Relaxed crystal structures

BaAgZnO3 (P4/nmm), relaxed in r2SCAN:
{"group": "P4/nmm", "origin": 2, "cell": {"a": 3.784, "c": 14.16}, "sites": [["Ag", "2c", 0.25, 0.25, 0.4206], ["Ba", "2c", 0.25, 0.25, 0.7408], ["Zn", "2a", 0.75, 0.25, 0], ["O", "2c", 0.25, 0.25, 0.2697], ["O", "2c", 0.25, 0.25, 0.5657], ["O", "2c", 0.25, 0.25, 0.9533]]}

BaAgZnO3 (Cm), relaxed in r2SCAN:
{"group": "Cm", "cell": {"a": 8.024, "b": 8.584, "c": 11.842, "beta": 99.59}, "sites": [["Ag", "2a", 0.2479, 0, 0.089], ["Ag", "2a", 0.7715, 0, 0.086], ["Ag", "4b", 0.211, 0.2513, 0.8971], ["Ba", "4b", 0.0476, 0.2692, 0.2413], ["Ba", "2a", 0.9333, 0, 0.7436], ["Ba", "2a", 0.4143, 0, 0.7473], ["Zn", "2a", 0.265, 0, 0.4271], ["Zn", "2a", 0.9195, 0, 0.4253], ["Zn", "4b", 0.1238, 0.3268, 0.5553], ["O", "4b", 0.2573, 0.25, 0.0783], ["O", "2a", 0.2097, 0, 0.9101], ["O", "2a", 0.7182, 0, 0.9044], ["O", "2a", 0.3124, 0, 0.2676], ["O", "2a", 0.7964, 0, 0.2653], ["O", "4b", 0.1655, 0.2443, 0.7169], ["O", "4b", 0.0959, 0.167, 0.4422], ["O", "2a", 0.4541, 0, 0.5445], ["O", "2a", 0.7861, 0, 0.5414]]}

BaAgZnO3 (Cmcm), relaxed in r2SCAN:
{"group": "Cmcm", "cell": {"a": 3.596, "b": 23.055, "c": 4.319}, "sites": [["Ag", "4c", 0, 0.0469, 0.25], ["Ba", "4c", 0, 0.366, 0.25], ["Zn", "4c", 0, 0.2239, 0.25], ["O", "4c", 0, 0.1382, 0.25], ["O", "4c", 0, 0.7657, 0.25], ["O", "4c", 0, 0.9554, 0.25]]}

BaAgZnO3 (P21/c), relaxed in r2SCAN:
{"group": "P2_1/c", "cell": {"a": 5.866, "b": 10.31, "c": 6.923, "beta": 111.62}, "sites": [["Ag", "2a", 0, 0, 0], ["Ag", "2d", 0.5, 0, 0.5], ["Ba", "4e", 0.3985, 0.1708, 0.8725], ["Zn", "4e", 0.8943, 0.1636, 0.3396], ["O", "4e", -0.1104, 0.1886, 1.038], ["O", "4e", 0.231, 0.1223, 0.486], ["O", "4e", 0.5666, 0.0943, 0.2695]]}

BaAgZnO3 (C2/m), relaxed in r2SCAN:
{"group": "C2/m", "cell": {"a": 17.462, "b": 3.398, "c": 6.181, "beta": 100.95}, "sites": [["Ag", "4i", 0.0856, 0, 0.2947], ["Ba", "4i", 0.0933, 0.5, 0.7933], ["Zn", "4i", 0.2736, 0, 0.7345], ["O", "4i", 0.1842, 0, 0.1213], ["O", "4i", 0.1706, 0, 0.5838], ["O", "2a", 0, 0, 0], ["O", "2c", 0, 0, 0.5]]}

BaAgZnO3 (Cmc21), relaxed in r2SCAN:
{"group": "Cmc2_1", "cell": {"a": 3.546, "b": 142.38, "c": 4.277}, "sites": [["Ag", "4a", 0, 0.0076, 0.2504], ["Ag", "4a", 0, 0.0376, 0.2504], ["Ag", "4a", 0, 0.0678, 0.2503], ["Ag", "4a", 0, 0.098, 0.2503], ["Ag", "4a", 0, 0.1282, 0.2503], ["Ag", "4a", 0, 0.1585, 0.25], ["Ba", "4a", 0, 0.5225, 0.7504], ["Ba", "4a", 0, 0.5527, 0.7503], ["Ba", "4a", 0, 0.5829, 0.7503], ["Ba", "4a", 0, 0.6131, 0.7503], ["Ba", "4a", 0, 0.6432, 0.7502], ["Ba", "4a", 0, 0.6728, 0.7629], ["Zn", "4a", 0, 0.1881, 0.3101], ["Zn", "4a", 0, 0.6996, 0.7959], ["Zn", "4a", 0, 0.2104, 0.2921], ["Zn", "4a", 0, 0.7219, 0.7932], ["Zn", "4a", 0, 0.2331, 0.2926], ["Zn", "4a", 0, 0.7444, 0.7929], ["O", "4a", 0, 0.0072, 0.7504], ["O", "4a", 0, 0.0374, 0.7504], ["O", "4a", 0, 0.0677, 0.7503], ["O", "4a", 0, 0.098, 0.7503], ["O", "4a", 0, 0.1282, 0.7503], ["O", "4a", 0, 0.1584, 0.7491], ["O", "4a", 0, 0.0223, 0.2504], ["O", "4a", 0, 0.0527, 0.2503], ["O", "4a", 0, 0.0829, 0.2503], ["O", "4a", 0, 0.1131, 0.2503], ["O", "4a", 0, 0.1436, 0.2504], ["O", "4a", 0, 0.1738, 0.2462], ["O", "4a", 0, 0.689, 0.5055], ["O", "4a", 0, 0.199, 0.0189], ["O", "4a", 0, 0.7108, 0.518], ["O", "4a", 0, 0.2218, 0.0197], ["O", "4a", 0, 0.7332, 0.5189], ["O", "4a", 0, 0.2443, 0.0193]]}

BaAgZnO3 (Amm2), relaxed in r2SCAN:
{"group": "Amm2", "cell": {"a": 4.311, "b": 3.588, "c": 23.027}, "sites": [["Ag", "2a", 0, 0, 0.0912], ["Ag", "2a", 0, 0, 0.2757], ["Ba", "2b", 0.5, 0, 0.5018], ["Ba", "2b", 0.5, 0, 0.6854], ["Zn", "2b", 0.5, 0, 0.3613], ["Zn", "2a", 0, 0, 0.9108], ["O", "2a", 0, 0, -0.0018], ["O", "2b", 0.5, 0, 0.0916], ["O", "2a", 0, 0, 0.1834], ["O", "2b", 0.5, 0, 0.2765], ["O", "2a", 0, 0, 0.3706], ["O", "2b", 0.5, 0, 0.9049]]}

BaAgZnO3 (Pmm2), relaxed in r2SCAN:
{"group": "Pmm2", "cell": {"a": 4.3, "b": 3.614, "c": 68.744}, "sites": [["Ag", "1a", 0, 0, 0.0311], ["Ag", "1a", 0, 0, 0.0934], ["Ag", "1a", 0, 0, 0.1557], ["Ag", "1a", 0, 0, 0.2178], ["Ag", "1a", 0, 0, 0.2799], ["Ag", "1a", 0, 0, 0.3421], ["Ag", "1a", 0, 0, 0.4042], ["Ag", "1a", 0, 0, 0.4664], ["Ag", "1a", 0, 0, 0.5285], ["Ag", "1a", 0, 0, 0.5906], ["Ag", "1a", 0, 0, 0.6528], ["Ag", "1a", 0, 0, 0.7145], ["Ba", "1d", 0.5, 0.5, 0.0013], ["Ba", "1d", 0.5, 0.5, 0.0627], ["Ba", "1d", 0.5, 0.5, 0.1246], ["Ba", "1d", 0.5, 0.5, 0.1867], ["Ba", "1d", 0.5, 0.5, 0.2489], ["Ba", "1d", 0.5, 0.5, 0.311], ["Ba", "1d", 0.5, 0.5, 0.3732], ["Ba", "1d", 0.5, 0.5, 0.4353], ["Ba", "1d", 0.5, 0.5, 0.4975], ["Ba", "1d", 0.5, 0.5, 0.5596], ["Ba", "1d", 0.5, 0.5, 0.6218], ["Ba", "1d", 0.5, 0.5, 0.6841], ["Zn", "1c", 0.5, 0, 0.7442], ["Zn", "1b", 0, 0.5, 0.7582], ["Zn", "1d", 0.5, 0.5, 0.787], ["Zn", "1a", 0, 0, 0.8003], ["Zn", "1c", 0.5, 0, 0.8293], ["Zn", "1b", 0, 0.5, 0.8425], ["Zn", "1d", 0.5, 0.5, 0.8714], ["Zn", "1a", 0, 0, 0.8847], ["Zn", "1c", 0.5, 0, 0.9134], ["Zn", "1b", 0, 0.5, 0.9271], ["Zn", "1d", 0.5, 0.5, 0.9548], ["Zn", "1a", 0, 0, 0.9706], ["O", "1c", 0.5, 0, 0.0311], ["O", "1c", 0.5, 0, 0.0934], ["O", "1c", 0.5, 0, 0.1556], ["O", "1c", 0.5, 0, 0.2178], ["O", "1c", 0.5, 0, 0.2799], ["O", "1c", 0.5, 0, 0.3421], ["O", "1c", 0.5, 0, 0.4042], ["O", "1c", 0.5, 0, 0.4664], ["O", "1c", 0.5, 0, 0.5285], ["O", "1c", 0.5, 0, 0.5907], ["O", "1c", 0.5, 0, 0.6531], ["O", "1c", 0.5, 0, 0.7154], ["O", "1a", 0, 0, -0.0001], ["O", "1a", 0, 0, 0.0617], ["O", "1a", 0, 0, 0.1246], ["O", "1a", 0, 0, 0.1869], ["O", "1a", 0, 0, 0.249], ["O", "1a", 0, 0, 0.3108], ["O", "1a", 0, 0, 0.3732], ["O", "1a", 0, 0, 0.4355], ["O", "1a", 0, 0, 0.4974], ["O", "1a", 0, 0, 0.5594], ["O", "1a", 0, 0, 0.6217], ["O", "1a", 0, 0, 0.6842], ["O", "1a", 0, 0, 0.7455], ["O", "1d", 0.5, 0.5, 0.7578], ["O", "1b", 0, 0.5, 0.7874], ["O", "1c", 0.5, 0, 0.8], ["O", "1a", 0, 0, 0.8296], ["O", "1d", 0.5, 0.5, 0.8422], ["O", "1b", 0, 0.5, 0.8718], ["O", "1c", 0.5, 0, 0.8842], ["O", "1a", 0, 0, 0.9141], ["O", "1d", 0.5, 0.5, 0.926], ["O", "1b", 0, 0.5, 0.9568], ["O", "1c", 0.5, 0, 0.9684]]}

BaAgZnO3 (P1), relaxed in r2SCAN:
{"group": "P1", "cell": {"a": 6.288, "b": 6.618, "c": 5.842, "alpha": 106.83, "beta": 67.91, "gamma": 102.3}, "sites": [["Ag", "1a", 0, 0, 0], ["Ag", "1a", 0.4524, 0.3869, -0.0135], ["Ba", "1a", 0.5729, 0.8894, 0.7257], ["Ba", "1a", 0.0414, 0.4741, 0.6831], ["Zn", "1a", 0.1564, 0.988, 0.365], ["Zn", "1a", 0.6486, 0.2896, 0.349], ["O", "1a", 0.157, 0.7881, 0.0504], ["O", "1a", 0.8227, 0.2052, -0.0245], ["O", "1a", 0.1615, 0.8861, 0.6296], ["O", "1a", 0.6248, 0.5038, 0.6616], ["O", "1a", 0.846, 0.0887, 0.3778], ["O", "1a", 0.3469, 0.2555, 0.3039]]}

BaAgZnO3 (P21/c), relaxed in r2SCAN:
{"group": "P2_1/c", "cell": {"a": 6.277, "b": 10.333, "c": 6.076, "beta": 97.82}, "sites": [["Ag", "2a", 0, 0, 0], ["Ag", "2b", 0.5, 0, 0], ["Ba", "4e", 0.7892, 0.1368, 0.461], ["Zn", "4e", 0.2875, 0.2356, 0.2962], ["O", "4e", 0.148, 0.0663, 0.2954], ["O", "4e", 0.0297, 0.1685, 0.8424], ["O", "4e", 0.4855, 0.2039, 0.0716]]}

BaAgZnO3 (Cmcm), relaxed in r2SCAN:
{"group": "Cmcm", "cell": {"a": 6.297, "b": 21.076, "c": 5.928}, "sites": [["Ag", "4a", 0, 0, 0], ["Ag", "4c", 0, 0.1596, 0.25], ["Ba", "4c", 0, 0.575, 0.25], ["Ba", "4c", 0, 0.7484, 0.25], ["Zn", "8g", 0.2374, 0.3858, 0.25], ["O", "4c", 0, 0.4441, 0.25], ["O", "4c", 0, 0.9359, 0.25], ["O", "16h", 0.239, 0.1649, 0.0226]]}
